Relaxed structures from a DFT study of these cases:
- an O vacancy with added H and F near the interface of amorphous Al2O3 on amorphous InGaZnO4
- an O vacancy near the interface of amorphous Al2O3 on amorphous InGaZnO4

They can include metastable forms and reference structures, such as a clean host or a free molecule. Learned potentials proposed many of the starting structures, and made any amorphous part.

A periodic cell (Al52FGa20HIn20O157Zn20, charge +2), relaxed in r2SCAN:
271
Lattice="11 0 0 0 11 0 0 0 25.6374" pbc="T T T"
O 7.552 9.488 0.206
O 0.267 9.916 0.228
Ga 8.275 3.761 0.309
In 2.557 3.945 0.486
O 5.665 7.181 0.622
Zn 6.943 0.266 0.669
Zn 3.546 0.531 0.674
In 9.389 9.092 1.036
Ga 5.67 5.3 1.064
O 8.94 5.338 1.085
In 3.55 7.506 1.078
O 1.369 7.719 1.138
O 5.824 3.236 1.152
In 10.925 6.145 1.175
O 3.817 5.378 1.32
O 3.077 2.196 1.629
O 9.071 2.663 1.588
Zn 10.972 2.895 1.63
O 3.314 9.811 1.594
O 0.403 0.972 1.733
Zn 1.438 9.641 1.84
O 0.907 4.472 2.175
O 5.79 0.283 2.331
O 8.755 10.62 2.423
Ga 5.742 2.119 2.542
O 9.604 7.556 2.529
O 6.362 5.567 2.85
Zn 8.412 5.827 2.937
Ga 10.33 0.313 3.053
O 4.262 7.699 3.087
Ga 2.806 2.02 3.42
Zn 8.803 2.892 3.477
O 0.351 9.736 3.486
In 4.232 9.881 3.486
O 0.988 6.713 3.712
O 7.112 2.1 3.789
O 4.554 2.693 3.868
Zn 4.935 4.704 3.935
Ga 1.297 4.872 3.966
Ga 10.683 7.994 3.973
In 7.329 10.919 4.079
O 2.878 0.369 4.177
O 9.318 4.553 4.244
Zn 2.812 7.126 4.236
O 1.604 3.007 4.348
In 5.992 7.325 4.281
O 10.06 1.471 4.457
O 5.976 9.395 4.48
O 3.163 5.203 4.562
O 7.895 6.905 4.972
Zn 1.55 10.2 5.015
O 2.896 8.832 5.113
O 8.706 10.036 5.433
Ga 5.696 2.43 5.454
O 6.126 4.244 5.499
Zn 0.08 2.942 5.616
O 10.621 8.134 5.784
O 6.59 0.912 5.909
O 0.805 4.886 5.898
In 8.21 4.997 5.923
O 5.054 6.832 6.138
In 9.713 0.526 6.413
In 2.757 4.035 6.357
O 4.122 2.322 6.555
In 8.615 8.227 6.56
Zn 0.232 6.512 6.712
O 0.76 10.739 6.714
In 3.813 8.269 6.901
Zn 2.72 0.919 7.029
O 9.704 2.599 7.01
O 1.467 2.485 7.13
O 4.117 10.388 7.275
Zn 5.594 5.373 7.358
O 9.34 6.299 7.369
O 1.696 7.653 7.596
In 6.304 10.789 7.586
O 7.367 4.417 7.761
O 7.014 8.809 7.809
Ga 0.753 9.256 7.837
O 3.956 4.493 8.023
O 8.388 0.4 8.091
In 8.036 2.534 8.428
Ga 4.37 2.692 8.504
O 6.033 1.835 8.577
O 10.067 9.039 8.618
In 0.205 3.026 8.721
Zn 8.461 5.511 8.986
O 4.138 8.309 9.008
O 3.274 1.161 9.099
Ga 3.811 10.214 9.166
O 5.905 6.066 9.31
O 1.896 9.766 9.297
O 9.377 3.796 9.574
Zn 2.238 7.614 9.559
In 6.239 8.111 9.62
O 10.847 1.199 9.702
O 5.611 10.339 9.842
O 1.652 3.872 9.936
In 9.307 10.867 9.901
Zn 1.569 0.502 10.079
Ga 9.945 7.871 10.114
O 8.289 7.012 10.25
Zn 6.085 1.222 10.434
O 4.523 3.357 10.356
Ga 4.665 5.221 10.354
O 0.478 6.946 10.367
O 8.023 1.447 10.583
O 3.195 6.389 10.744
Ga 2.826 2.952 11.095
O 9.72 9.352 11.277
In 9.241 2.829 11.538
In 1.242 5.354 11.518
O 2.141 1.36 11.686
O 3.351 9.292 11.809
Zn 7.471 6.18 11.953
Ga 4.192 7.437 11.995
O 5.867 8.397 11.958
O 5.229 1.137 12.143
O 10.89 3.803 12.144
O 5.383 5.808 12.089
Zn 5.018 10.239 12.194
O 2.786 4.189 12.432
O 7.955 4.352 12.395
O 10.1 1.214 12.841
Ga 0.955 1.256 13.068
Ga 9.779 8.872 13.051
O 8.288 7.679 13.193
Ga 2.272 9.105 13.309
Ga 5.999 2.062 13.415
O 0.539 8.242 13.399
Zn 4.188 4.867 13.474
O 3.228 7.31 13.528
O 0.756 5.558 13.684
Ga 6.693 8.421 13.73
Al 0.111 3.972 13.878
O 1.499 10.735 13.931
O 6.284 10.201 14.029
O 7.673 2.253 14.058
Al 7.992 4.049 14.113
O 1.057 2.575 14.328
O 5.244 3.415 14.303
O 9.483 9.92 14.514
Al 0.67 6.96 14.64
In 9.355 1.041 14.816
O 9.597 3.861 14.825
O 7.45 5.525 14.97
O 3.121 9.23 15.082
O 5.763 7.62 15.209
Al 3.631 7.509 15.333
O 4.139 5.705 15.36
O 10.19 7.21 15.549
F 5.295 1.268 15.629
Al 1.952 10.413 15.667
Al 6.299 10.804 15.664
Al 5.853 5.802 15.833
O 1.965 6.796 15.796
O 3.03 3.439 15.866
Al 8.622 6.492 16.04
Al 9.836 8.96 15.965
Al 1.423 2.528 16.105
Al 4.709 3.016 16.05
Al 2.428 5.081 16.14
O 7.884 0.267 16.23
O 2.288 0.995 16.306
O 8.203 8.278 16.309
O 10.569 1.874 16.438
O 0.705 4.264 16.378
O 0.437 9.664 16.367
Al 9.909 3.599 16.683
O 5.84 4.212 16.718
O 5.536 9.73 16.793
Al 6.562 8.246 16.961
O 8.944 5.131 17.148
O 8.104 2.784 17.189
O 6.742 6.453 17.33
O 3.985 7.649 17.293
Al 7.343 4.3 17.61
O 2.69 10.104 17.643
Al 7.924 1.149 17.77
Al 4.183 9.296 17.847
O 4.446 2.374 17.883
O 2.615 5.198 17.906
Al 2.475 0.929 18.141
O 1.561 2.529 18.104
Al 0.934 9.536 18.088
H 3.877 3.106 18.18
Al 2.764 6.876 18.364
O 10.296 3.484 18.532
Al 1.135 4.315 18.549
O 6.449 0.565 18.561
O 1.386 7.927 18.571
O 10.195 9.076 18.611
Al 10.873 1.789 18.714
O 6.799 8.528 18.721
O 0.867 0.181 18.839
O 9.328 0.793 18.767
O 0.107 5.742 18.853
Al 7.231 6.798 19.158
O 7.49 4.744 19.309
Al 9.468 5.038 19.253
Al 10.706 7.419 19.295
Al 5.201 1.554 19.436
O 8.958 6.824 19.356
O 4.556 9.336 19.616
O 3.479 0.879 19.656
Al 9.454 10.275 19.681
Al 6.368 9.957 19.81
O 3.466 6.752 19.974
O 1.854 4.25 20.308
O 5.955 6.393 20.324
O 6.035 2.812 20.444
O 0.451 1.89 20.475
O 7.965 10.222 20.526
Al 0.916 0.176 20.782
O 5.574 0.373 20.842
Al 6.159 4.632 20.788
Al 4.839 7.753 20.775
O 2.09 9.821 20.834
Al 3.786 10.517 20.901
O 9.794 4.698 20.964
O 0.135 7.469 21.011
Al 2.937 5.464 21.051
O 10.411 10.343 21.115
O 6.196 8.786 21.443
Al 1.29 3.027 21.465
O 4.374 4.55 21.591
Al 6.612 1.661 21.834
Al 0.076 5.784 21.849
Al 1.68 8.183 21.789
O 3.597 8.272 22.012
O 1.846 6.276 22.173
Al 7.574 9.625 22.154
O 8.272 2.344 22.259
O 7.19 4.868 22.29
O 2.694 2.432 22.438
Al 8.869 4.206 22.406
O 0.969 0.455 22.571
O 0.467 3.994 22.654
O 3.87 10.963 22.717
Al 4.129 3.366 22.894
Al 10.579 10.229 22.917
O 6.956 0.106 23
O 9.038 9.075 23.005
O 5.605 2.415 23.11
O 9.777 5.941 23.096
Al 2.46 0.853 23.301
O 0.759 8.852 23.276
O 5.011 6.438 23.527
Al 4.125 7.901 23.637
Al 6.562 5.763 23.698
Al 5.326 10.832 23.743
Al 9.257 7.456 23.776
Al 8.713 1.745 23.888
O 9.979 0.531 24.208
O 9.315 3.552 24.206
O 7.556 7.168 24.19
O 5.338 9.124 24.237
Al 0.099 3.947 24.343
O 4.031 3.478 24.658
O 2.812 8.034 24.767
O 2.151 0.533 24.961
Al 5.696 2.657 25.003
Al 1.032 8.387 25.018
O 6.672 4.609 25.077
O 5.182 0.822 25.218
O 7.488 1.966 25.172
O 0.981 5.168 25.222
O 10.251 7.666 25.231
Al 6.537 8.23 25.197
O 0.591 2.582 25.339
Al 0.445 0.748 25.502

A periodic cell (Al52FGa20HIn20O157Zn20, charge +2), relaxed in r2SCAN:
271
Lattice="11 0 0 0 11 0 0 0 25.6374" pbc="T T T"
O 7.609 9.536 0.231
Ga 8.271 3.774 0.337
O 0.311 9.956 0.251
In 2.583 3.966 0.484
Zn 6.927 0.318 0.561
O 5.709 7.203 0.643
Zn 3.655 0.526 0.662
Ga 5.704 5.323 1.119
O 8.967 5.344 1.094
In 3.573 7.507 1.095
O 1.395 7.733 1.147
In 9.429 9.103 1.125
O 5.952 3.273 1.182
In 10.955 6.161 1.18
O 3.849 5.396 1.33
O 3.38 9.748 1.499
O 3.147 2.218 1.565
O 9.044 2.648 1.608
Zn 10.94 2.897 1.651
O 0.45 0.993 1.765
Zn 1.516 9.649 1.856
O 5.64 0.329 2.067
O 0.915 4.461 2.162
Ga 5.798 2.082 2.534
O 9.691 7.52 2.592
O 8.867 10.506 2.627
O 6.393 5.569 2.918
Zn 8.463 5.783 2.964
Ga 10.448 0.287 3.126
O 4.339 7.715 3.126
Ga 2.888 1.96 3.341
In 4.464 9.892 3.315
Zn 8.764 2.772 3.514
O 0.479 9.701 3.537
O 1.105 6.679 3.741
O 7.094 1.875 3.865
O 4.61 2.634 3.866
Ga 1.36 4.81 3.934
O 3.01 0.262 3.987
Zn 5.018 4.642 4.046
Ga 10.814 7.958 4.02
O 9.216 4.465 4.245
O 1.674 2.898 4.288
Zn 2.918 7.1 4.308
In 6.081 7.329 4.335
O 6.194 9.408 4.334
In 7.649 10.872 4.45
O 9.994 1.414 4.479
O 3.204 5.137 4.568
Zn 1.766 10.194 4.989
O 7.958 6.884 5.091
O 3.03 8.773 5.252
Ga 5.718 2.224 5.475
Zn 0.02 2.724 5.533
O 6.157 4.046 5.567
O 0.738 4.669 5.774
O 10.757 8.011 5.856
O 8.902 10.014 5.87
In 8.167 4.912 5.954
O 6.626 0.782 6.163
In 2.721 3.796 6.221
O 5.17 6.72 6.183
O 4.08 2.077 6.501
Zn 0.246 6.254 6.657
O 0.966 10.554 6.73
In 8.698 8.105 6.763
O 1.372 2.335 7.041
In 3.915 8.133 6.997
In 9.9 0.32 7.106
O 9.59 2.464 7.076
Zn 2.691 0.704 7.194
O 9.405 6.103 7.38
Zn 5.561 5.259 7.474
O 1.795 7.249 7.534
Ga 0.817 8.856 7.544
O 4.129 10.217 7.674
O 7.351 4.393 7.844
O 3.881 4.352 7.89
In 6.286 10.659 7.929
O 6.99 8.605 7.968
Ga 4.332 2.609 8.375
O 10.155 8.788 8.422
O 8.273 0.3 8.543
In 7.916 2.473 8.485
In 0.121 2.957 8.603
O 5.931 1.741 8.719
Zn 8.535 5.449 9.034
O 10.769 0.903 9.139
O 3.062 1.379 9.105
O 4.143 7.858 9.087
O 1.86 9.391 9.147
Zn 2.21 7.178 9.489
Ga 3.749 9.655 9.522
O 9.399 3.735 9.642
O 5.921 5.745 9.598
Zn 1.379 0.103 9.737
In 6.256 7.804 9.763
O 1.429 3.704 9.999
Ga 10.07 7.937 10.068
O 5.586 10.044 10.061
O 4.444 3.197 10.363
O 8.502 6.92 10.351
In 9.249 0.3 10.465
O 0.5 6.866 10.478
Zn 5.859 1.706 10.696
Ga 2.701 2.475 10.696
Ga 4.716 4.967 10.69
O 7.799 1.789 10.764
O 3.077 6.061 10.91
O 9.752 9.452 11.246
O 1.86 0.925 11.345
O 3.296 9.479 11.465
In 1.208 5.09 11.566
In 9.051 3.192 11.676
O 5.646 7.777 11.902
Zn 5.048 10.237 11.968
Zn 8.598 6.087 12.194
O 5.028 1.18 12.329
O 10.188 1.444 12.304
Ga 4.043 6.892 12.331
O 2.387 3.188 12.45
O 10.32 4.7 12.469
O 7.629 4.459 12.554
O 4.773 5.197 12.579
Ga 2.105 9.344 12.844
Ga 1.181 1.58 12.877
Ga 9.734 9.097 13.064
O 8.378 7.806 13.191
O 0.45 8.377 13.271
Ga 6.61 8.169 13.426
O 2.972 7.747 13.51
O 6.146 9.98 13.633
Zn 3.7 3.99 13.661
Ga 5.905 1.59 13.828
O 1.398 5.398 13.83
O 1.635 10.872 13.813
O 7.642 2.067 13.945
Al 7.415 3.967 14.25
O 0.526 2.588 14.287
Al 10.791 4.502 14.277
Al 0.734 6.99 14.34
O 9.556 10.33 14.418
In 9.603 1.477 14.451
O 5.514 3.238 14.714
O 10.152 6.27 14.753
O 9.198 3.754 14.889
O 7.201 5.653 15.024
O 5.544 7.893 14.973
Al 5.191 9.81 15.132
F 5.083 0.626 15.231
O 3.441 9.507 15.218
Al 3.451 7.653 15.338
O 4.016 5.92 15.376
O 2.944 3.598 15.59
Al 2.017 10.566 15.569
O 1.76 7.083 15.749
Al 8.704 6.421 15.781
Al 2.262 5.283 15.888
Al 1.247 2.625 16.032
Al 5.72 6.212 16.008
O 0.482 4.327 16.079
Al 9.728 9.715 16.109
O 2.206 1.159 16.192
O 8.75 8.191 16.174
Al 4.578 3.328 16.349
O 0.509 9.846 16.321
O 10.415 1.897 16.507
Al 9.71 3.6 16.707
O 8.313 10.565 16.831
O 5.704 9.739 16.85
O 5.668 4.598 17.005
O 8.81 5.179 17.1
Al 7.32 8.868 17.141
O 7.94 2.759 17.168
O 3.88 7.731 17.237
O 6.75 7.033 17.291
O 2.841 10.306 17.642
H 6.072 0.193 17.652
Al 8.14 1.101 17.719
O 4.369 2.191 17.709
Al 7.272 4.322 17.657
O 2.454 5.315 17.69
Al 4.252 9.313 17.848
Al 2.669 1.198 18.021
O 1.522 2.717 17.974
Al 1.029 9.723 18.071
Al 2.702 6.939 18.306
O 6.478 0.67 18.42
O 10.257 3.6 18.495
O 1.403 8.079 18.528
Al 1.154 4.43 18.587
O 10.257 9.272 18.627
Al 10.925 1.912 18.726
O 0.956 0.358 18.793
O 0.122 5.861 18.806
O 9.368 0.982 18.937
O 7.194 8.851 18.892
Al 7.276 6.997 19.082
Al 9.475 5.174 19.236
O 7.507 4.896 19.291
O 9.004 6.946 19.313
Al 10.738 7.57 19.254
Al 5.123 1.751 19.36
O 4.67 9.401 19.608
O 3.45 1.06 19.707
Al 9.472 10.4 19.753
O 3.473 6.825 19.898
Al 6.443 10.028 20.01
O 6.063 2.946 20.341
O 1.896 4.351 20.282
O 6.003 6.571 20.262
O 0.519 2.021 20.458
Al 0.998 0.29 20.73
O 5.617 0.524 20.74
Al 6.196 4.783 20.747
O 8.016 10.493 20.689
Al 4.852 7.848 20.775
O 2.156 9.899 20.785
Al 3.808 10.667 20.845
O 9.829 4.813 20.937
Al 2.968 5.574 21.026
O 0.179 7.569 20.976
O 10.511 10.424 21.12
Al 1.347 3.129 21.476
O 6.246 8.915 21.503
O 4.419 4.683 21.55
Al 6.654 1.784 21.786
Al 0.095 5.893 21.835
Al 1.712 8.277 21.775
O 3.627 8.306 22.013
O 8.316 2.443 22.228
O 1.866 6.357 22.15
O 7.232 4.983 22.254
Al 7.643 9.744 22.255
Al 8.913 4.307 22.391
O 1.063 0.562 22.528
O 2.752 2.565 22.454
O 0.478 4.076 22.645
O 3.918 0.055 22.652
Al 4.186 3.515 22.886
Al 10.67 10.331 22.914
O 6.95 0.215 23.009
O 5.669 2.58 23.046
O 9.108 9.163 23.037
O 9.798 6.043 23.076
Al 2.531 0.964 23.299
O 0.819 8.937 23.28
O 5.056 6.493 23.514
Al 4.151 7.939 23.648
Al 6.608 5.826 23.706
Al 5.337 10.877 23.708
Al 9.288 7.538 23.802
Al 8.775 1.835 23.858
O 10.046 0.614 24.177
O 9.35 3.627 24.196
O 7.585 7.243 24.202
Al 0.133 3.984 24.345
O 5.36 9.18 24.258
O 4.088 3.579 24.652
O 2.831 8.032 24.764
O 2.21 0.583 24.948
Al 5.748 2.754 24.966
Al 1.065 8.43 25.031
O 5.192 0.935 25.106
O 7.53 2.019 25.128
O 6.696 4.648 25.063
O 1.017 5.204 25.22
Al 6.566 8.284 25.234
O 10.28 7.715 25.257
O 0.613 2.618 25.356
Al 0.512 0.782 25.525

A periodic cell (Al52FGa20HIn20O157Zn20, charge +2), relaxed in r2SCAN:
271
Lattice="11 0 0 0 11 0 0 0 25.6374" pbc="T T T"
O 7.596 9.521 0.243
Ga 8.275 3.77 0.331
O 0.302 9.946 0.255
In 2.582 3.977 0.483
Zn 6.899 0.295 0.583
O 5.708 7.194 0.631
Zn 3.617 0.537 0.679
Ga 5.703 5.321 1.109
O 8.967 5.352 1.07
In 3.585 7.522 1.082
O 1.403 7.729 1.133
In 9.425 9.112 1.117
O 5.915 3.272 1.182
In 10.953 6.165 1.159
O 3.848 5.404 1.327
O 3.374 9.764 1.524
O 3.122 2.229 1.579
O 9.057 2.671 1.617
Zn 10.958 2.908 1.651
O 0.433 0.996 1.767
Zn 1.507 9.644 1.854
O 5.669 0.327 2.132
O 0.916 4.486 2.163
Ga 5.811 2.094 2.546
O 9.694 7.529 2.579
O 8.867 10.526 2.624
O 6.418 5.579 2.9
Zn 8.479 5.787 2.936
Ga 10.446 0.303 3.142
O 4.367 7.72 3.103
Ga 2.892 1.999 3.362
In 4.43 9.901 3.363
Zn 8.801 2.802 3.524
O 0.479 9.719 3.532
O 1.12 6.721 3.738
O 7.126 1.934 3.856
O 4.621 2.67 3.869
Ga 1.376 4.859 3.929
O 2.998 0.311 4.021
Zn 5.032 4.675 4.024
Ga 10.806 7.979 4.01
O 9.267 4.503 4.239
O 1.685 2.962 4.299
Zn 2.937 7.137 4.284
In 6.109 7.344 4.314
O 6.174 9.418 4.368
In 7.611 10.896 4.398
O 10.04 1.438 4.513
O 3.228 5.185 4.558
Zn 1.749 10.212 4.997
O 7.986 6.932 5.092
O 3.074 8.83 5.192
Ga 5.726 2.297 5.481
Zn 0.051 2.813 5.538
O 6.179 4.115 5.559
O 0.78 4.76 5.796
O 10.767 8.081 5.838
O 8.895 10.073 5.83
In 8.222 4.97 5.946
O 6.608 0.817 6.096
In 2.747 3.881 6.234
O 5.204 6.787 6.182
O 4.103 2.181 6.522
Zn 0.295 6.368 6.649
In 8.744 8.177 6.745
O 0.974 10.634 6.734
In 9.915 0.424 6.999
O 1.405 2.402 7.048
In 3.963 8.221 6.957
O 9.637 2.554 7.075
Zn 2.723 0.815 7.185
Zn 5.601 5.3 7.439
O 9.452 6.183 7.383
O 1.844 7.414 7.544
O 4.133 10.311 7.583
Ga 0.864 9.01 7.657
O 7.411 4.449 7.815
O 3.894 4.454 7.9
In 6.297 10.765 7.872
O 7.05 8.732 7.986
Ga 4.36 2.721 8.414
O 8.312 0.369 8.464
In 7.961 2.541 8.5
O 10.194 8.84 8.464
O 5.977 1.845 8.637
In 0.169 3.003 8.627
Zn 8.589 5.487 9.018
O 4.243 8.019 9.072
O 10.809 0.955 9.169
O 3.099 1.48 9.158
O 1.915 9.572 9.225
Ga 3.791 9.808 9.444
O 5.976 5.802 9.515
Zn 2.265 7.234 9.456
O 9.425 3.771 9.654
In 6.362 7.815 9.697
Zn 1.48 0.332 9.812
O 1.443 3.736 10.045
O 5.476 10.422 10.039
Ga 10.117 7.952 10.091
In 9.254 0.263 10.387
O 4.565 3.285 10.361
O 8.551 6.933 10.354
O 0.571 6.925 10.502
Zn 5.863 1.548 10.614
O 7.831 1.765 10.741
Ga 4.804 5.072 10.689
Ga 2.814 2.653 10.822
O 3.144 6.152 10.807
O 9.774 9.459 11.26
O 2.015 1.087 11.482
In 1.293 5.159 11.609
O 3.322 9.257 11.57
In 9.095 3.168 11.665
O 5.749 8.088 11.756
Zn 5.056 10.222 11.99
Ga 4.045 7.259 12.061
Zn 8.646 6.068 12.202
O 5.01 1.169 12.31
O 10.156 1.362 12.333
O 2.642 3.641 12.401
O 7.676 4.435 12.532
O 10.367 4.695 12.479
O 4.988 5.627 12.47
Ga 1.016 1.352 12.928
Ga 2.089 9.21 12.945
Ga 9.718 9.08 13.071
O 8.379 7.78 13.185
O 0.405 8.302 13.329
Ga 6.612 8.155 13.405
O 2.954 7.603 13.509
Zn 3.915 4.438 13.583
O 6.168 9.964 13.681
Ga 5.836 1.639 13.808
O 1.559 10.751 13.85
O 7.584 2.069 13.965
O 1.374 5.372 13.98
O 0.581 2.541 14.248
Al 7.438 3.97 14.226
Al 10.79 4.462 14.291
Al 0.686 6.958 14.447
O 9.543 10.33 14.406
In 9.525 1.464 14.504
O 5.502 3.35 14.62
O 10.123 6.217 14.827
O 9.208 3.687 14.882
O 5.49 7.8 14.9
O 7.239 5.648 14.998
Al 5.172 9.829 15.129
F 5.034 0.658 15.22
O 3.43 9.443 15.157
O 4.046 5.751 15.344
Al 3.5 7.554 15.286
O 2.887 3.531 15.642
Al 2.007 10.457 15.619
O 1.802 7.053 15.797
Al 2.168 5.201 15.857
Al 8.68 6.408 15.851
Al 1.281 2.557 16.018
Al 5.782 6.237 15.986
O 0.451 4.246 16.116
Al 9.694 9.713 16.085
O 2.213 1.062 16.231
Al 4.57 3.573 16.194
O 8.757 8.189 16.162
O 0.466 9.768 16.331
O 10.463 1.847 16.487
Al 9.712 3.529 16.718
O 5.686 9.637 16.794
O 8.283 10.547 16.812
O 5.739 4.662 16.974
O 8.8 5.104 17.114
Al 7.321 8.911 17.125
O 7.921 2.672 17.169
O 3.928 7.635 17.201
O 6.822 7.041 17.259
O 2.774 10.145 17.597
Al 7.283 4.24 17.676
O 2.441 5.228 17.68
Al 7.954 1.008 17.797
O 4.442 2.558 17.8
Al 4.276 9.25 17.814
O 1.528 2.62 18.003
Al 2.469 0.973 18.062
Al 0.961 9.589 18.076
H 3.773 3.13 18.222
Al 2.715 6.868 18.265
O 10.245 3.522 18.508
O 1.384 7.968 18.534
O 6.437 0.598 18.59
Al 1.12 4.355 18.584
Al 10.866 1.832 18.713
O 10.238 9.182 18.671
O 0.912 0.251 18.79
O 0.089 5.777 18.82
O 9.336 0.892 18.895
O 7.232 8.859 18.885
Al 7.281 7.028 19.068
O 7.514 4.78 19.316
Al 9.441 5.095 19.263
O 8.987 6.872 19.339
Al 10.719 7.481 19.277
Al 5.224 1.644 19.403
O 3.513 0.967 19.552
O 4.658 9.36 19.576
Al 9.421 10.334 19.758
O 3.483 6.767 19.864
Al 6.429 10.117 19.911
O 6.014 6.53 20.222
O 1.907 4.288 20.266
O 0.521 1.95 20.44
O 6.056 2.892 20.407
Al 6.207 4.74 20.746
Al 4.867 7.827 20.738
O 7.982 10.517 20.711
Al 0.945 0.225 20.766
O 2.142 9.884 20.787
Al 3.812 10.615 20.849
O 5.534 0.479 20.856
O 9.826 4.748 20.962
Al 2.97 5.535 21.009
O 0.165 7.514 20.992
O 10.468 10.364 21.128
Al 1.339 3.076 21.464
O 4.416 4.646 21.548
O 6.229 8.891 21.456
Al 6.64 1.739 21.83
Al 1.702 8.231 21.777
Al 0.094 5.839 21.852
O 3.619 8.269 21.979
O 1.87 6.313 22.139
Al 7.591 9.716 22.237
O 8.3 2.408 22.257
O 7.222 4.958 22.261
O 2.753 2.497 22.423
Al 8.889 4.261 22.407
O 1.011 0.527 22.549
O 0.502 4.035 22.647
O 3.866 10.987 22.688
Al 4.173 3.47 22.879
Al 10.619 10.287 22.929
O 6.937 0.185 23.046
O 9.068 9.133 23.032
O 5.653 2.542 23.083
O 9.803 6.003 23.093
Al 2.494 0.917 23.305
O 0.797 8.904 23.273
O 5.044 6.472 23.51
Al 4.149 7.926 23.623
Al 6.594 5.806 23.706
Al 5.309 10.86 23.723
Al 9.28 7.509 23.796
Al 8.75 1.799 23.884
O 10.016 0.578 24.203
O 9.342 3.599 24.201
O 7.58 7.215 24.201
O 5.362 9.156 24.244
Al 0.126 3.966 24.342
O 4.061 3.558 24.645
O 2.834 8.041 24.747
O 2.183 0.571 24.961
Al 5.726 2.735 24.984
Al 1.064 8.423 25.025
O 5.172 0.907 25.138
O 6.688 4.633 25.067
O 7.513 2.006 25.158
O 1.012 5.193 25.208
O 10.274 7.711 25.25
Al 6.568 8.269 25.223
O 0.598 2.607 25.357
Al 0.486 0.774 25.533
